Relaxed surfaces of AlNbO3 (C2/m)

Miller indices refer to the conventional cell with roughly a = 12.3 Å, b = 3.0 Å, c = 5.8 Å, beta = 103.8°. A slab's termination, or an adsorbate's site, needn't be the most stable one. Unless it was free, the lattice is the bulk crystal's, which may come from another functional.

A (20-1) slab (6 Al, 6 Nb and 18 O atoms), relaxed in r2SCAN:
30
Lattice="2.9374 0 0 1.4687 7.4678 0 0 0 28.4595" pbc="T T F"
O 2.937 5.074 7.474
O 2.937 0.087 7.708
Al 1.469 4.359 7.994
O 1.469 2.664 8.291
Nb 2.937 6.799 8.909
Nb 2.937 1.515 9.263
O 1.469 5.367 9.689
O 2.937 3.259 10.579
O 1.469 0.747 10.666
Al 1.469 4.096 10.968
Al 1.469 0.894 12.439
O 1.469 4.283 12.723
O 2.937 1.737 12.918
O 2.937 6.775 13.167
Nb 2.937 3.517 14.165
Nb 1.469 5.781 14.294
O 1.469 2.522 15.292
O 2.937 0.093 15.541
O 2.937 5.015 15.737
Al 1.469 0.936 16.021
Al 2.937 5.201 17.491
O 1.469 1.083 17.794
O 1.469 6.039 17.881
O 2.937 3.931 18.77
Nb 2.937 0.315 19.197
Nb 1.469 2.499 19.551
O 2.937 6.633 20.169
Al 2.937 4.939 20.466
O 2.937 1.743 20.751
O 1.469 4.223 20.985

A (40-1) slab (8 Al, 8 Nb and 24 O atoms), relaxed in r2SCAN:
40
Lattice="2.9374 0 0 1.4687 11.8721 0 0 0 27.598" pbc="T T F"
O 1.469 10.833 7.615
O 1.469 1.489 7.883
Nb 2.937 9.357 8.046
Al 2.937 0.632 8.089
O 1.469 8.21 9.01
O 2.937 3.668 9.137
O 2.937 10.408 9.847
Nb 1.469 2.484 9.934
O 2.937 0.816 10.024
Al 1.469 7.489 10.624
Al 1.469 10.992 10.608
O 1.469 5.753 10.655
Nb 2.937 4.357 11.143
O 2.937 8.057 11.422
O 1.469 3.061 12.095
O 1.469 10.415 12.261
O 2.937 5.44 13.068
Nb 2.937 9.12 13.281
O 1.469 0.652 13.697
Al 1.469 2.412 13.753
Al 1.469 5.99 13.845
O 1.469 7.75 13.901
Nb 1.469 11.155 14.317
O 2.937 2.963 14.53
O 2.937 9.86 15.337
O 1.469 5.342 15.503
O 2.937 0.346 16.176
Nb 2.937 4.046 16.455
O 1.469 2.65 16.943
Al 1.469 0.913 16.974
Al 2.937 9.283 16.99
O 2.937 7.587 17.574
Nb 1.469 5.919 17.664
O 1.469 9.867 17.751
O 2.937 4.735 18.461
O 1.469 0.193 18.588
Al 2.937 7.771 19.51
Nb 1.469 10.918 19.552
O 1.469 6.914 19.715
O 2.937 9.442 19.983
